Relaxed point defects in LaBa2Ca2Fe5O13 (Ima2)

Each is one defect in a periodic cell, named by the atoms that it adds and removes. Nearby atoms may have rearranged, and its site needn't be the most stable one. Unless it was free, the lattice is the bulk crystal's, which may come from another functional.

One interstitial O atom (Ba4Ca4Fe10La2O27, net moment 0.9 μB), relaxed in r2SCAN+U with the lattice free:
47
Lattice="-0.0001 -0.0001 5.5564 -19.3159 2.804 -8.3344 -38.6322 -0.0027 -16.6686" pbc="T T T"
Fe -48.295 2.369 -19.785
Fe -51.915 2.776 -19.458
O -53.977 2.708 -19.443
Fe -55.841 2.785 -19.447
O -44.805 1.395 -18.082
O -48.287 2.134 -16.142
O -40.259 1.272 -15.389
O -36.95 1.346 -15.337
O -44.81 1.414 -15.279
La -38.587 0.027 -13.891
Ba -34.636 0.017 -13.892
O -42.443 2.73 -13.891
O -38.689 2.734 -13.888
Fe -44.688 2.789 -13.901
O -32.702 1.386 -12.521
O -40.261 1.271 -12.394
O -36.947 1.345 -12.447
Ca -31.106 2.631 -11.194
Ca -26.845 2.638 -11.19
La -38.59 2.791 -11.115
Ba -34.639 2.776 -11.115
O -30.576 0.349 -10.984
O -27.383 0.354 -10.978
O -32.7 1.422 -9.73
O -25.24 1.407 -9.749
Ca -31.106 0.166 -8.412
Ca -26.847 0.165 -8.416
Ba -23.326 0.012 -8.338
O -30.566 2.444 -8.199
O -27.366 2.452 -8.211
O -21.001 1.48 -7.035
O -17.716 1.459 -7
O -25.245 1.373 -6.946
Fe -21.266 0.045 -5.559
Fe -17.397 0.016 -5.558
Fe -13.299 0.015 -5.567
O -15.48 0.077 -5.556
Ba -23.325 2.801 -5.559
O -13.129 1.406 -4.187
O -21.002 1.481 -4.079
O -17.714 1.46 -4.116
O -9.658 0.663 -2.251
O -13.126 1.383 -1.395
Fe -9.659 0.426 -0.337
Fe -6.037 0.016 -0.012
Fe -2.059 0 -0.001
O -3.942 0.065 0.003
